Relaxed structures from a DFT study of a (001) superlattice of rutile TiO2 and ZrO2; 3 and 1 cation planes in turn, stress-free

They can include metastable forms, forms that only their symmetry keeps from distorting, and reference structures, such as a clean host or a free molecule. Many lattices were held, and may come from another functional. Learned potentials proposed many of the starting structures, and made any amorphous part.

A crystal, started in the rutile structure (Ti3ZrO8), loosely relaxed in PBEsol with the lattice free:
{"group": "Cm", "cell": {"a": 6.64, "b": 6.536, "c": 6.067, "beta": 90.08}, "sites": [["O", "2a", 0.188, 0, 0.2468], ["O", "2a", 0.1988, 0, 0.7499], ["O", "2a", 0.3085, 0.5, 0.7488], ["O", "2a", 0.3147, 0.5, 0.2526], ["O", "4b", 0.0029, 0.2992, 0.5142], ["O", "4b", 0.0035, 0.3005, 0.9836], ["Ti", "2a", 0.0155, 0.5, 0.7486], ["Ti", "2a", 0.0156, 0, 0.9729], ["Ti", "2a", 0.4978, 0.5, 0.4844], ["Zr", "2a", 0.002, 0.5, 0.2482]]}

A crystal, started in the rutile structure (Ti3ZrO8), relaxed in PBEsol with the lattice free:
{"group": "Imma", "cell": {"a": 6.519, "b": 12.114, "c": 6.694}, "sites": [["O", "4e", 0, 0.25, 0.3078], ["O", "4e", 0, 0.25, 0.691], ["O", "8h", 0, 0.0021, 0.6865], ["O", "16j", 0.2002, 0.1327, 0.0029], ["Ti", "4e", 0, 0.25, 0.0354], ["Ti", "8h", 0, 0.1272, 0.5196], ["Zr", "4a", 0, 0, 0]]}

A crystal, started in the rutile structure (Ti3ZrO8), relaxed in r2SCAN+rVV10 with the lattice free:
{"group": "Imma", "cell": {"a": 6.516, "b": 12.16, "c": 6.674}, "sites": [["O", "4e", 0, 0.25, 0.307], ["O", "4e", 0, 0.25, 0.6923], ["O", "8h", 0, 0.0022, 0.6861], ["O", "16j", 0.2004, 0.1327, 0.0028], ["Ti", "4e", 0, 0.25, 0.0323], ["Ti", "8h", 0, 0.1274, 0.5185], ["Zr", "4a", 0, 0, 0]]}

A crystal, started in the rutile structure (Ti3ZrO8), relaxed in LDA with the lattice free:
{"group": "Imma", "cell": {"a": 6.475, "b": 12.03, "c": 6.607}, "sites": [["O", "4e", 0, 0.25, 0.3076], ["O", "4e", 0, 0.25, 0.6938], ["O", "8h", 0, 0.0011, 0.6861], ["O", "16j", 0.2007, 0.1329, 0.0018], ["Ti", "4e", 0, 0.25, 0.0295], ["Ti", "8h", 0, 0.1274, 0.5173], ["Zr", "4a", 0, 0, 0]]}
